Relaxed structures from a DFT study of these cases, among others:
- the reaction ScCl2* + F* + HCl(g) → ScCl3* + HF(g) at a top Sc atom (originally bonded to 6 F) on ScF3(100) at its sixfold site
- the reaction ScCl3* → Sc vacancy + ScCl3(g) at a top Sc atom (originally bonded to 6 F) on ScF3(100) at its sixfold site
- the reaction Sc* + 3 F* → Sc vacancy + ScF3(g) at a top Sc atom (originally bonded to 6 F) on ScF3(100) at its sixfold site
- the reaction Sc* + 3 F* + 3 HCl(g) → Sc vacancy + ScCl3(g) + 3 HF(g) at a top Sc atom (originally bonded to 6 F) on ScF3(100) at its sixfold site
- the etch reaction ScF3(s) + 3 HCl(g) → ScCl3(g) + 3 HF(g) of bulk ScF3 (Pm-3m)
- the reaction ScCl2* + F* + SiCl4(g) → ScCl3* + SiFCl3(g) at a top Sc atom (originally bonded to 6 F) on ScF3(100) at its sixfold site
- the reaction Sc* + 3 F* + 3 SiCl4(g) → Sc vacancy + ScCl3(g) + 3 SiFCl3(g) at a top Sc atom (originally bonded to 6 F) on ScF3(100) at its sixfold site
- a top Sc atom (originally bonded to 6 F) carrying 2 Cl (the surface has 2 F fewer) on ScF3(100) at its sixfold site

They can include metastable forms and reference structures, such as a clean host or a free molecule. Learned potentials proposed many of the starting structures, and made any amorphous part.

A slab (Cl3F87Sc30), relaxed in r2SCAN+rVV10 with the first 35 atoms held:
120
Lattice="12.7155 0 0 0 12.7155 0 0 0 32.5" pbc="T T F"
F 8.837 1.39 6.002
F 1.21 3.934 6.002
F 6.298 6.477 6
F 11.379 9.02 6.001
F 3.749 11.561 6.002
Sc 8.912 1.263 7.825
Sc 1.282 3.806 7.824
Sc 6.368 6.349 7.822
Sc 11.455 8.892 7.823
Sc 3.825 11.435 7.824
F 10.866 0.598 7.906
F 0.639 1.844 7.917
F 3.237 3.141 7.907
F 5.725 4.387 7.915
F 8.323 5.684 7.906
F 10.812 6.931 7.918
F 0.694 8.227 7.903
F 3.183 9.474 7.919
F 5.78 10.771 7.904
F 8.268 12.017 7.918
F 4.487 0.663 8.087
F 6.963 1.904 8.101
F 9.573 3.205 8.089
F 12.049 4.447 8.099
F 1.943 5.748 8.091
F 4.419 6.989 8.096
F 7.029 8.292 8.088
F 9.506 9.533 8.1
F 12.117 10.835 8.087
F 1.877 12.076 8.102
Sc 0.005 0.001 8.293
Sc 5.091 2.544 8.293
Sc 10.177 5.087 8.293
Sc 2.548 7.63 8.292
Sc 7.634 10.173 8.293
F 9.005 1.136 9.991
F 1.341 3.676 9.978
F 6.403 6.224 9.97
F 11.534 8.822 9.965
F 3.898 11.296 9.982
F 12.617 0.113 10.22
F 4.967 2.73 10.194
F 10.119 5.198 10.202
F 2.501 7.79 10.208
F 7.536 10.336 10.205
F 6.995 1.928 11.835
Sc 1.3 3.807 11.931
F 1.95 5.715 11.948
Sc 6.375 6.351 11.924
F 7.022 8.26 11.918
Sc 11.448 8.889 11.915
Sc 3.817 11.443 11.934
F 1.899 12.086 11.912
F 4.485 0.631 11.951
Sc 8.902 1.26 11.963
F 9.605 3.158 12.008
F 12.109 4.47 12.03
F 4.465 7.018 12.038
F 9.545 9.558 11.978
F 10.805 6.993 12.121
F 12.107 10.803 12.12
F 0.624 1.914 12.214
Sc 5.118 2.533 12.242
F 3.186 3.141 12.22
F 5.711 4.467 12.223
F 8.264 5.687 12.156
F 0.634 8.251 12.178
F 8.258 12.07 12.232
Sc 0.017 -0.001 12.272
F 10.81 0.589 12.251
Sc 10.187 5.069 12.257
Sc 2.552 7.622 12.265
F 3.167 9.549 12.269
Sc 7.629 10.157 12.264
F 5.702 10.788 12.267
F 8.594 1.494 13.968
F 1.274 3.957 14
F 6.387 6.548 13.992
F 11.352 8.9 13.976
F 3.649 11.732 13.988
F 5.281 2.387 14.183
F 10.189 5.05 14.205
F 2.517 7.381 14.212
F 7.671 9.892 14.201
F 0.374 12.616 14.268
F 10.869 0.849 15.065
F 3.478 9.517 15.675
F 8.41 12.019 15.765
Sc 8.987 1.218 15.892
F 3.298 3.39 15.901
Sc 1.421 4.052 15.918
Sc 6.424 6.389 15.908
Sc 11.45 8.834 15.883
Sc 3.903 11.462 15.878
F 11.794 10.817 16.046
Sc 12.299 0.017 16.148
F 5.918 4.476 16.077
F 12.212 4.534 16.055
F 0.665 8.421 16.106
F 5.763 10.914 16.119
F 4.385 0.642 16.19
F 9.587 3.107 16.173
F 8.309 5.812 16.173
F 4.525 6.902 16.241
F 10.95 6.971 16.158
F 7.111 1.784 16.347
Sc 5.186 2.555 16.311
Sc 10.227 5.033 16.346
Sc 2.648 7.77 16.312
F 9.582 9.345 16.288
Sc 7.701 10.178 16.331
F 6.947 8.247 16.381
F 1.932 5.835 16.5
Cl 0.782 2.004 17.096
Cl 1.764 11.603 17.094
Cl 10.495 0.373 17.834
F 4.948 2.706 18.117
F 2.69 8.203 18.089
F 7.734 10.516 18.126
F 10.267 5.079 18.173

A slab (Cl3F87Sc30), relaxed in r2SCAN+rVV10 with the first 35 atoms held:
120
Lattice="12.7155 0 0 0 12.7155 0 0 0 32.5" pbc="T T F"
F 8.837 1.39 6.002
F 1.21 3.934 6.002
F 6.298 6.477 6
F 11.379 9.02 6.001
F 3.749 11.561 6.002
Sc 8.912 1.263 7.825
Sc 1.282 3.806 7.824
Sc 6.368 6.349 7.822
Sc 11.455 8.892 7.823
Sc 3.825 11.435 7.824
F 10.866 0.598 7.906
F 0.639 1.844 7.917
F 3.237 3.141 7.907
F 5.725 4.387 7.915
F 8.323 5.684 7.906
F 10.812 6.931 7.918
F 0.694 8.227 7.903
F 3.183 9.474 7.919
F 5.78 10.771 7.904
F 8.268 12.017 7.918
F 4.487 0.663 8.087
F 6.963 1.904 8.101
F 9.573 3.205 8.089
F 12.049 4.447 8.099
F 1.943 5.748 8.091
F 4.419 6.989 8.096
F 7.029 8.292 8.088
F 9.506 9.533 8.1
F 12.117 10.835 8.087
F 1.877 12.076 8.102
Sc 0.005 0.001 8.293
Sc 5.091 2.544 8.293
Sc 10.177 5.087 8.293
Sc 2.548 7.63 8.292
Sc 7.634 10.173 8.293
F 9.023 1.172 9.978
F 1.345 3.726 9.979
F 6.416 6.263 9.968
F 11.498 8.89 9.995
F 3.835 11.333 9.975
F 12.612 0.057 10.227
F 4.989 2.698 10.198
F 10.087 5.088 10.201
F 2.528 7.762 10.207
F 7.614 10.278 10.209
Sc 8.906 1.275 11.928
F 6.978 1.865 11.915
Sc 1.284 3.815 11.937
Sc 6.37 6.359 11.922
F 10.858 6.955 11.938
Sc 3.816 11.446 11.931
F 4.396 0.668 11.98
F 1.867 5.741 12.002
F 4.446 6.959 12.032
F 6.964 8.291 12.027
Sc 11.454 8.885 11.974
F 0.688 1.891 12.068
F 9.515 3.189 12.101
F 12.07 4.4 12.063
F 8.28 5.763 12.143
F 0.684 8.35 12.118
F 5.733 10.875 12.095
F 1.874 12.017 12.056
F 3.199 3.229 12.224
F 5.774 4.445 12.165
F 9.526 9.507 12.152
F 12.023 10.839 12.195
F 8.33 12.073 12.161
Sc 0.006 0.012 12.283
F 10.821 0.683 12.297
Sc 5.099 2.545 12.251
Sc 10.181 5.098 12.263
Sc 2.553 7.629 12.269
F 3.249 9.53 12.253
Sc 7.628 10.182 12.274
F 8.694 1.373 13.989
F 1.211 3.839 14.019
F 6.362 6.44 13.992
F 11.438 8.517 13.975
F 3.832 11.638 13.996
F 5.252 2.454 14.197
F 10.165 5.175 14.22
F 2.55 7.386 14.211
F 7.429 10.219 14.219
F 0.246 0.284 14.282
F 12.314 10.694 15.064
F 3.429 9.497 15.712
F 9.623 9.626 15.706
Sc 8.857 1.335 15.894
F 3.139 3.171 15.945
Sc 1.31 3.954 15.943
Sc 6.401 6.373 15.91
Sc 11.508 8.966 15.898
Sc 4.046 11.38 15.897
F 10.688 0.464 15.978
F 12.2 4.714 16.03
F 4.585 0.567 16.123
F 9.664 3.129 16.127
F 5.746 4.502 16.127
F 0.669 8.307 16.131
Sc 12.489 12.339 16.147
F 8.241 5.707 16.249
F 7.065 8.222 16.204
F 8.212 12.189 16.185
Sc 5.075 2.563 16.329
F 4.555 6.972 16.266
Sc 2.621 7.706 16.328
Sc 7.779 10.162 16.339
F 7.073 2.004 16.37
Sc 10.226 5.161 16.365
F 2.02 5.707 16.442
F 10.785 7.155 16.356
F 5.796 10.768 16.46
Cl 0.377 1.971 17.091
Cl 2.011 11.778 17.173
Cl 11.576 10.718 17.811
F 4.853 2.622 18.144
F 2.705 8.115 18.108
F 8.114 10.055 18.132
F 10.292 4.945 18.179

A slab (Cl3F87Sc30), relaxed in r2SCAN+rVV10 with the first 35 atoms held:
120
Lattice="12.7155 0 0 0 12.7155 0 0 0 32.5" pbc="T T F"
F 8.837 1.39 6.002
F 1.21 3.934 6.002
F 6.298 6.477 6
F 11.379 9.02 6.001
F 3.749 11.561 6.002
Sc 8.912 1.263 7.825
Sc 1.282 3.806 7.824
Sc 6.368 6.349 7.822
Sc 11.455 8.892 7.823
Sc 3.825 11.435 7.824
F 10.866 0.598 7.906
F 0.639 1.844 7.917
F 3.237 3.141 7.907
F 5.725 4.387 7.915
F 8.323 5.684 7.906
F 10.812 6.931 7.918
F 0.694 8.227 7.903
F 3.183 9.474 7.919
F 5.78 10.771 7.904
F 8.268 12.017 7.918
F 4.487 0.663 8.087
F 6.963 1.904 8.101
F 9.573 3.205 8.089
F 12.049 4.447 8.099
F 1.943 5.748 8.091
F 4.419 6.989 8.096
F 7.029 8.292 8.088
F 9.506 9.533 8.1
F 12.117 10.835 8.087
F 1.877 12.076 8.102
Sc 0.005 0.001 8.293
Sc 5.091 2.544 8.293
Sc 10.177 5.087 8.293
Sc 2.548 7.63 8.292
Sc 7.634 10.173 8.293
F 8.989 1.16 10.004
F 1.358 3.742 9.982
F 6.421 6.22 9.975
F 11.538 8.872 9.999
F 3.908 11.315 9.977
F 12.619 0.046 10.218
F 4.983 2.724 10.201
F 10.069 5.11 10.202
F 2.464 7.751 10.21
F 7.509 10.397 10.184
F 7.023 2.021 11.882
Sc 1.291 3.803 11.943
Sc 6.376 6.36 11.927
F 10.726 7.009 11.948
F 7.109 8.254 11.885
Sc 3.819 11.454 11.928
F 4.564 0.615 11.978
Sc 8.912 1.283 11.984
F 12.128 4.548 12.045
F 4.497 7.094 11.969
Sc 11.455 8.887 11.98
F 9.556 9.649 11.987
F 1.938 12.153 11.953
F 0.55 1.936 12.065
F 9.663 3.155 12.109
F 2.018 5.69 12.078
F 10.785 0.535 12.241
F 3.167 3.087 12.218
F 8.233 5.634 12.201
F 0.626 8.187 12.242
F 3.114 9.58 12.213
Sc 7.634 10.178 12.161
F 5.694 10.719 12.217
F 12.183 10.775 12.189
F 8.183 12.099 12.224
Sc 0.012 0.005 12.29
Sc 5.116 2.546 12.255
F 5.644 4.508 12.263
Sc 10.192 5.099 12.265
Sc 2.564 7.63 12.267
F 8.624 1.416 13.989
F 1.21 3.781 14.022
F 6.355 6.667 14.004
F 11.176 8.656 13.991
F 3.778 11.644 14.01
F 0.431 0.135 14.227
F 5.25 2.378 14.202
F 10.234 5.247 14.212
F 2.753 7.509 14.209
F 7.566 9.914 14.161
F 11.64 10.908 15.092
F 10.894 0.797 15.153
F 0.637 8.341 15.799
Sc 9.066 1.327 15.932
Sc 1.361 3.923 15.938
Sc 6.375 6.445 15.916
Sc 11.465 9.034 15.928
Sc 3.696 11.553 15.925
F 8.206 12.097 15.918
F 3.263 3.31 15.966
F 5.841 4.549 16.023
F 3.298 9.621 16.046
F 9.601 3.239 16.062
F 12.205 4.606 16.114
Sc 7.59 10.24 16.061
Sc 12.356 12.468 16.117
F 8.26 5.905 16.182
F 1.79 11.94 16.234
F 4.388 0.649 16.314
F 7.145 1.895 16.336
Sc 5.199 2.583 16.323
F 1.969 5.745 16.315
F 4.528 7.029 16.337
F 10.842 7.184 16.344
Sc 2.541 7.726 16.316
F 9.458 9.609 16.32
F 5.682 10.905 16.284
Sc 10.237 5.195 16.351
F 6.943 8.357 16.442
Cl 0.694 1.89 17.126
Cl 12.33 10.468 17.794
Cl 10.355 0.422 17.851
F 5.048 2.78 18.136
F 2.392 7.93 18.127
F 10.181 5.071 18.173

A slab (Cl3F87Sc30), relaxed in r2SCAN+rVV10 with the first 35 atoms held:
120
Lattice="12.7155 0 0 0 12.7155 0 0 0 32.5" pbc="T T F"
F 8.837 1.39 6.002
F 1.21 3.934 6.002
F 6.298 6.477 6
F 11.379 9.02 6.001
F 3.749 11.561 6.002
Sc 8.912 1.263 7.825
Sc 1.282 3.806 7.824
Sc 6.368 6.349 7.822
Sc 11.455 8.892 7.823
Sc 3.825 11.435 7.824
F 10.866 0.598 7.906
F 0.639 1.844 7.917
F 3.237 3.141 7.907
F 5.725 4.387 7.915
F 8.323 5.684 7.906
F 10.812 6.931 7.918
F 0.694 8.227 7.903
F 3.183 9.474 7.919
F 5.78 10.771 7.904
F 8.268 12.017 7.918
F 4.487 0.663 8.087
F 6.963 1.904 8.101
F 9.573 3.205 8.089
F 12.049 4.447 8.099
F 1.943 5.748 8.091
F 4.419 6.989 8.096
F 7.029 8.292 8.088
F 9.506 9.533 8.1
F 12.117 10.835 8.087
F 1.877 12.076 8.102
Sc 0.005 0.001 8.293
Sc 5.091 2.544 8.293
Sc 10.177 5.087 8.293
Sc 2.548 7.63 8.292
Sc 7.634 10.173 8.293
F 8.925 1.182 9.984
F 1.336 3.73 9.98
F 6.41 6.248 9.978
F 11.494 8.875 10.009
F 3.8 11.356 9.997
F 12.707 0.032 10.222
F 5.058 2.712 10.205
F 10.081 5.088 10.206
F 2.492 7.763 10.21
F 7.696 10.347 10.183
Sc 8.91 1.271 11.94
Sc 1.283 3.812 11.94
Sc 6.364 6.359 11.931
F 6.962 8.3 11.948
F 5.75 10.85 11.935
F 4.381 0.686 11.975
F 10.821 0.684 12.034
F 6.986 1.86 12.035
F 1.847 5.748 12.002
F 10.867 6.95 11.973
F 4.441 6.955 12.038
Sc 11.441 8.892 11.991
Sc 3.812 11.452 11.979
F 0.723 1.885 12.089
F 9.481 3.192 12.14
F 12.06 4.379 12.075
F 9.496 9.511 12.098
F 3.212 3.26 12.194
F 5.784 4.459 12.235
F 8.277 5.777 12.162
F 0.651 8.336 12.217
F 3.232 9.526 12.245
Sc 7.613 10.186 12.165
F 12.01 10.834 12.187
F 1.878 12.019 12.183
F 8.305 12.067 12.219
Sc 12.709 0.016 12.303
Sc 5.095 2.546 12.261
Sc 10.178 5.093 12.269
Sc 2.54 7.632 12.277
F 8.955 1.212 14.036
F 1.259 3.85 14.024
F 6.405 6.605 14.012
F 11.203 8.623 14.004
F 4.182 11.537 13.983
F 12.46 0.389 14.237
F 5.235 2.447 14.206
F 10.176 5.163 14.229
F 2.568 7.39 14.215
F 7.354 10.157 14.17
F 12.317 10.661 15.082
F 1.9 12.19 15.111
F 3.254 9.579 15.752
Sc 1.375 3.964 15.948
Sc 6.386 6.405 15.922
Sc 11.438 9.004 15.94
Sc 3.649 11.541 15.913
Sc 9.048 1.259 15.95
F 3.257 3.299 16.017
F 9.4 9.582 16.003
F 9.695 3.109 16.138
F 5.839 4.523 16.06
F 12.215 4.655 16.086
F 0.589 8.287 16.102
Sc 7.512 10.23 16.09
Sc 0.104 12.285 16.12
F 4.449 0.643 16.203
F 8.262 5.825 16.221
F 4.541 7.017 16.233
F 10.816 0.397 16.261
F 7.173 1.885 16.257
Sc 5.174 2.55 16.325
Sc 2.566 7.751 16.327
F 8.232 12.086 16.329
Sc 10.243 5.162 16.362
F 1.995 5.75 16.433
F 10.783 7.151 16.361
F 6.972 8.323 16.445
F 5.644 10.857 16.396
Cl 0.61 1.93 17.074
Cl 11.631 10.629 17.827
Cl 2.061 11.625 17.817
F 5.149 2.701 18.149
F 2.691 8.028 18.13
F 10.197 4.971 18.181

A slab (Cl3F87Sc30), relaxed in r2SCAN+rVV10 with the first 35 atoms held:
120
Lattice="12.7155 0 0 0 12.7155 0 0 0 32.5" pbc="T T F"
F 8.837 1.39 6.002
F 1.21 3.934 6.002
F 6.298 6.477 6
F 11.379 9.02 6.001
F 3.749 11.561 6.002
Sc 8.912 1.263 7.825
Sc 1.282 3.806 7.824
Sc 6.368 6.349 7.822
Sc 11.455 8.892 7.823
Sc 3.825 11.435 7.824
F 10.866 0.598 7.906
F 0.639 1.844 7.917
F 3.237 3.141 7.907
F 5.725 4.387 7.915
F 8.323 5.684 7.906
F 10.812 6.931 7.918
F 0.694 8.227 7.903
F 3.183 9.474 7.919
F 5.78 10.771 7.904
F 8.268 12.017 7.918
F 4.487 0.663 8.087
F 6.963 1.904 8.101
F 9.573 3.205 8.089
F 12.049 4.447 8.099
F 1.943 5.748 8.091
F 4.419 6.989 8.096
F 7.029 8.292 8.088
F 9.506 9.533 8.1
F 12.117 10.835 8.087
F 1.877 12.076 8.102
Sc 0.005 0.001 8.293
Sc 5.091 2.544 8.293
Sc 10.177 5.087 8.293
Sc 2.548 7.63 8.292
Sc 7.634 10.173 8.293
F 9.006 1.155 9.99
F 1.343 3.74 9.984
F 6.422 6.259 9.969
F 11.589 8.842 9.992
F 3.848 11.351 9.981
F 12.594 0.064 10.223
F 5.007 2.692 10.202
F 10.085 5.111 10.205
F 2.451 7.755 10.208
F 7.549 10.344 10.192
F 9.562 9.645 11.779
Sc 8.916 1.274 11.939
Sc 1.282 3.816 11.943
Sc 6.355 6.363 11.92
F 4.543 0.628 12
F 7.032 1.989 11.956
F 1.967 5.708 12.036
F 10.742 7.004 11.994
F 4.465 7.066 11.989
F 7.061 8.259 12.018
Sc 11.429 8.904 11.966
Sc 3.828 11.447 11.954
F 1.914 12.143 11.994
F 0.565 1.94 12.06
F 9.622 3.156 12.098
F 12.102 4.516 12.074
F 5.71 10.716 12.072
F 3.164 3.115 12.215
F 5.658 4.489 12.174
F 8.229 5.656 12.171
F 3.127 9.563 12.21
Sc 7.653 10.177 12.215
F 12.14 10.807 12.19
F 8.195 12.118 12.232
Sc 0.02 0.014 12.278
F 10.791 0.572 12.287
Sc 5.103 2.547 12.253
Sc 10.173 5.104 12.264
Sc 2.536 7.64 12.263
F 0.609 8.228 12.253
F 8.783 1.378 14.017
F 1.228 3.831 14.032
F 6.303 6.485 13.998
F 11.139 8.71 14.001
F 3.733 11.625 13.986
F 8.279 9.849 14.083
F 5.267 2.484 14.202
F 10.164 5.181 14.223
F 2.631 7.446 14.208
F 0.257 0.322 14.27
F 6.143 10.906 14.678
F 12.004 10.843 15.062
F 3.751 9.43 15.79
Sc 4.479 11.296 15.795
Sc 8.933 1.361 15.919
Sc 6.371 6.389 15.912
Sc 11.442 9.063 15.934
Sc 7.613 10.239 15.939
F 3.198 3.226 15.973
Sc 1.35 3.987 15.951
F 0.655 8.461 15.975
F 4.841 0.521 16.102
F 10.747 0.52 16.145
F 9.68 3.175 16.133
F 5.827 4.493 16.121
F 12.206 4.693 16.061
F 8.254 5.834 16.235
F 6.974 8.316 16.157
F 8.266 12.16 16.157
Sc 12.594 12.392 16.158
Sc 5.13 2.546 16.327
F 10.852 7.185 16.322
Sc 2.616 7.79 16.302
F 7.151 2.014 16.4
Sc 10.24 5.212 16.353
F 1.989 5.786 16.379
F 4.53 6.914 16.368
F 9.495 9.619 16.367
Cl 2.19 11.787 16.797
Cl 0.489 1.997 17.147
F 5.994 10.731 17.086
Cl 11.88 10.729 17.889
F 4.907 2.614 18.141
F 2.537 8.128 18.095
F 10.237 5.034 18.175

A slab (Cl3F87Sc30), relaxed in r2SCAN+rVV10 with the first 35 atoms held:
120
Lattice="12.7155 0 0 0 12.7155 0 0 0 32.5" pbc="T T F"
F 8.837 1.39 6.002
F 1.21 3.934 6.002
F 6.298 6.477 6
F 11.379 9.02 6.001
F 3.749 11.561 6.002
Sc 8.912 1.263 7.825
Sc 1.282 3.806 7.824
Sc 6.368 6.349 7.822
Sc 11.455 8.892 7.823
Sc 3.825 11.435 7.824
F 10.866 0.598 7.906
F 0.639 1.844 7.917
F 3.237 3.141 7.907
F 5.725 4.387 7.915
F 8.323 5.684 7.906
F 10.812 6.931 7.918
F 0.694 8.227 7.903
F 3.183 9.474 7.919
F 5.78 10.771 7.904
F 8.268 12.017 7.918
F 4.487 0.663 8.087
F 6.963 1.904 8.101
F 9.573 3.205 8.089
F 12.049 4.447 8.099
F 1.943 5.748 8.091
F 4.419 6.989 8.096
F 7.029 8.292 8.088
F 9.506 9.533 8.1
F 12.117 10.835 8.087
F 1.877 12.076 8.102
Sc 0.005 0.001 8.293
Sc 5.091 2.544 8.293
Sc 10.177 5.087 8.293
Sc 2.548 7.63 8.292
Sc 7.634 10.173 8.293
F 8.938 1.173 9.975
F 1.343 3.676 9.976
F 6.445 6.274 9.98
F 11.579 8.8 9.982
F 3.891 11.332 9.994
F 12.678 0.103 10.213
F 4.937 2.688 10.198
F 10.088 5.214 10.207
F 2.444 7.766 10.206
F 7.549 10.294 10.204
F 6.943 1.84 11.842
F 9.514 9.478 11.814
Sc 8.893 1.288 11.939
Sc 1.28 3.802 11.926
Sc 6.358 6.354 11.933
Sc 11.438 8.906 11.932
F 1.864 12.005 11.871
F 10.876 0.837 11.988
F 12.053 4.372 11.991
F 1.83 5.74 11.979
F 4.419 6.919 11.982
Sc 3.803 11.435 11.97
F 4.375 0.66 12.066
F 9.446 3.232 12.065
F 6.917 8.299 12.088
F 12.017 10.841 12.081
F 5.765 10.896 12.12
F 0.714 1.883 12.234
Sc 5.097 2.532 12.247
F 3.2 3.252 12.235
F 5.802 4.431 12.153
F 8.287 5.814 12.227
F 10.884 6.986 12.154
F 3.258 9.493 12.205
Sc 7.646 10.176 12.235
F 8.352 12.062 12.209
Sc 0.007 -0.001 12.264
Sc 10.18 5.095 12.261
Sc 2.535 7.618 12.259
F 0.643 8.34 12.263
F 8.517 1.469 13.971
F 1.191 3.922 14.001
F 6.241 6.411 14.014
F 11.242 8.991 14.03
F 3.645 11.512 14.028
F 8.249 9.865 14.132
F 5.25 2.463 14.2
F 10.31 5.085 14.216
F 2.6 7.395 14.206
F 0.673 12.521 14.197
Cl 10.625 12.341 14.585
F 5.948 10.496 14.747
Sc 4.357 11.153 15.849
Sc 8.954 1.15 15.867
Sc 1.31 3.71 15.898
Sc 6.344 6.243 15.92
Sc 11.366 8.854 15.942
F 4.897 0.355 16.022
F 0.52 1.837 16.049
F 3.143 2.95 16.046
F 9.69 3.007 15.962
F 0.54 8.176 16.005
F 3.443 9.379 15.979
Sc 7.525 10.098 15.992
F 8.228 5.625 16.096
Sc 12.662 12.586 16.063
F 5.751 4.375 16.189
F 8.084 12.023 16.175
Sc 5.167 2.373 16.321
F 12.191 4.388 16.301
Sc 10.201 4.973 16.332
F 1.981 5.538 16.287
F 4.505 6.849 16.345
F 10.768 6.997 16.262
Sc 2.532 7.554 16.32
F 7.011 8.141 16.254
F 7.191 1.886 16.386
F 12.175 10.627 16.448
F 9.495 9.516 16.465
Cl 2.165 12.026 17.034
F 5.895 10.595 17.135
Cl 10.812 0.643 17.612
F 4.921 2.382 18.134
F 2.365 7.762 18.13
F 10.037 4.911 18.155

A slab (Cl3F87Sc30), relaxed in r2SCAN+rVV10 with the first 35 atoms held:
120
Lattice="12.7155 0 0 0 12.7155 0 0 0 32.5" pbc="T T F"
F 8.837 1.39 6.002
F 1.21 3.934 6.002
F 6.298 6.477 6
F 11.379 9.02 6.001
F 3.749 11.561 6.002
Sc 8.912 1.263 7.825
Sc 1.282 3.806 7.824
Sc 6.368 6.349 7.822
Sc 11.455 8.892 7.823
Sc 3.825 11.435 7.824
F 10.866 0.598 7.906
F 0.639 1.844 7.917
F 3.237 3.141 7.907
F 5.725 4.387 7.915
F 8.323 5.684 7.906
F 10.812 6.931 7.918
F 0.694 8.227 7.903
F 3.183 9.474 7.919
F 5.78 10.771 7.904
F 8.268 12.017 7.918
F 4.487 0.663 8.087
F 6.963 1.904 8.101
F 9.573 3.205 8.089
F 12.049 4.447 8.099
F 1.943 5.748 8.091
F 4.419 6.989 8.096
F 7.029 8.292 8.088
F 9.506 9.533 8.1
F 12.117 10.835 8.087
F 1.877 12.076 8.102
Sc 0.005 0.001 8.293
Sc 5.091 2.544 8.293
Sc 10.177 5.087 8.293
Sc 2.548 7.63 8.292
Sc 7.634 10.173 8.293
F 8.972 1.068 9.968
F 1.3 3.677 9.997
F 6.425 6.219 9.974
F 11.53 8.816 9.968
F 3.877 11.315 9.994
F 12.656 0.145 10.217
F 4.99 2.706 10.201
F 10.128 5.217 10.205
F 2.529 7.871 10.195
F 7.547 10.336 10.204
F 9.597 3.164 11.743
F 1.976 5.741 11.766
Sc 8.907 1.278 11.926
F 7 1.939 11.88
Sc 6.376 6.354 11.923
F 7.03 8.261 11.933
Sc 11.461 8.891 11.93
Sc 3.822 11.434 11.947
F 4.505 0.618 11.995
Sc 1.308 3.831 11.966
F 4.476 7.023 12.03
F 10.793 6.982 12.041
F 9.554 9.559 11.992
F 12.126 10.807 11.976
F 1.918 12.119 12.042
F 10.796 0.599 12.237
F 0.602 1.933 12.238
F 3.184 3.115 12.205
F 5.715 4.469 12.223
F 12.1 4.486 12.158
Sc 10.176 5.051 12.237
F 8.275 5.714 12.213
Sc 2.552 7.611 12.237
F 0.634 8.214 12.178
Sc 7.646 10.166 12.247
F 8.249 12.085 12.237
Sc 12.714 0.001 12.266
Sc 5.114 2.531 12.255
F 3.163 9.548 12.267
F 5.711 10.769 12.25
F 1.496 4.346 13.941
F 8.708 1.51 13.958
F 6.364 6.54 14.003
F 11.449 9 14.001
F 3.763 11.636 14.026
F 9.843 4.264 14.079
F 5.286 2.402 14.204
F 2.538 7.414 14.196
F 7.739 9.879 14.188
F 12.698 12.409 14.259
F 10.641 6.543 14.595
F 1.065 2.01 14.983
F 11.023 1.58 15.121
Sc 11.25 8.056 15.72
F 8.414 12.073 15.736
Sc 1.436 3.833 15.849
F 12.149 4.453 15.779
Sc 9.107 1.261 15.867
Sc 10.213 4.936 15.909
Sc 6.409 6.383 15.909
F 3.342 9.5 15.883
Sc 3.972 11.391 15.91
Sc 12.623 0.759 15.996
F 3.33 3.241 16.045
F 5.908 4.479 16.121
F 8.33 5.731 16.096
F 0.47 8.103 16.067
F 5.827 10.762 16.132
F 4.555 0.544 16.24
F 9.745 9.238 16.186
F 7.231 1.83 16.281
Sc 5.256 2.506 16.336
F 4.528 6.932 16.253
Sc 2.555 7.625 16.306
Sc 7.83 10.162 16.276
F 1.935 5.678 16.418
F 7.082 8.201 16.36
F 9.565 3.172 16.596
Cl 1.701 11.896 16.867
F 10.815 6.556 17.027
Cl 10.748 12.698 17.446
Cl 0.527 2.465 17.761
F 2.513 8.006 18.094
F 7.918 10.442 18.078
F 5.184 2.611 18.159
